Relaxed surfaces of NiMg2O4 (Cmmm)

Miller indices refer to the conventional cell with roughly a = 6.0 Å, b = 8.2 Å, c = 2.9 Å. A slab's termination, or an adsorbate's site, needn't be the most stable one. Unless it was free, the lattice is the bulk crystal's, which may come from another functional.

A (201) slab (10 Mg, 5 Ni and 20 O atoms), relaxed in r2SCAN:
35
Lattice="5.8254 0 0 0.0062 5.8254 0 0 0 22.9138" pbc="T T F"
O 4.088 4.084 7.087
Mg 5.713 2.923 7.343
Mg 2.929 5.71 7.343
O 4.158 1.537 7.357
O 1.541 4.157 7.357
O 1.509 1.507 7.499
Ni 2.854 2.851 7.452
O 2.727 2.724 9.249
O 2.747 0.085 9.403
Ni 1.405 1.403 9.393
Mg 4.35 1.399 9.385
O 0.088 2.747 9.403
Mg 1.404 4.348 9.385
O 0.084 0.084 9.577
O 1.327 1.325 11.279
Ni 0 0 11.457
Mg 2.913 0 11.457
O 4.497 1.33 11.457
Mg 0.003 2.913 11.457
O 1.335 4.495 11.457
O 4.505 4.5 11.635
O 5.747 5.741 13.337
Mg 4.428 1.477 13.529
O 5.744 3.078 13.511
Mg 1.482 4.426 13.529
Ni 4.427 4.422 13.521
O 3.084 5.741 13.511
O 3.105 3.102 13.664
O 4.323 4.318 15.415
Ni 2.978 2.975 15.462
Mg 2.902 0.115 15.571
O 4.291 1.669 15.557
Mg 0.118 2.902 15.571
O 1.673 4.289 15.557
O 1.743 1.741 15.827

A (010) slab (16 Mg, 8 Ni and 32 O atoms), relaxed in r2SCAN:
56
Lattice="2.8705 0 0 0 11.8296 0 0 0 30.7879" pbc="T T F"
O 1.435 1.177 7.188
O 1.435 10.653 7.188
Ni 0 0 7.251
O 0 5.915 9.039
O 0 0 9.061
Mg 1.435 1.552 9.195
Mg 1.435 10.277 9.195
Mg 1.435 4.572 9.294
Mg 1.435 7.258 9.294
O 0 3.013 9.381
O 0 8.816 9.381
O 1.435 1.75 11.251
Ni 0 2.978 11.273
O 1.435 4.194 11.308
O 1.435 7.636 11.308
Ni 0 8.852 11.273
O 1.435 10.08 11.251
O 0 2.953 13.153
O 0 8.877 13.153
Mg 1.435 1.476 13.311
Mg 1.435 10.354 13.311
Mg 1.435 4.434 13.358
Mg 1.435 7.396 13.358
O 0 0 13.49
O 0 5.915 13.541
Ni 0 0 15.371
O 1.435 1.224 15.372
O 1.435 4.691 15.416
Ni 0 5.915 15.417
O 1.435 7.139 15.416
O 1.435 10.605 15.372
O 0 0 17.247
O 0 5.915 17.298
Mg 1.435 1.481 17.43
Mg 1.435 10.349 17.43
Mg 1.435 4.439 17.477
Mg 1.435 7.391 17.477
O 0 2.962 17.635
O 0 8.868 17.635
O 1.435 1.721 19.48
Ni 0 2.937 19.515
O 1.435 4.165 19.537
O 1.435 7.665 19.537
Ni 0 8.893 19.515
O 1.435 10.108 19.48
O 0 2.902 21.407
O 0 8.928 21.407
Mg 1.435 1.343 21.494
Mg 1.435 10.486 21.494
Mg 1.435 4.363 21.593
Mg 1.435 7.467 21.593
O 0 0 21.749
O 0 5.915 21.727
Ni 0 5.915 23.537
O 1.435 4.738 23.6
O 1.435 7.092 23.6
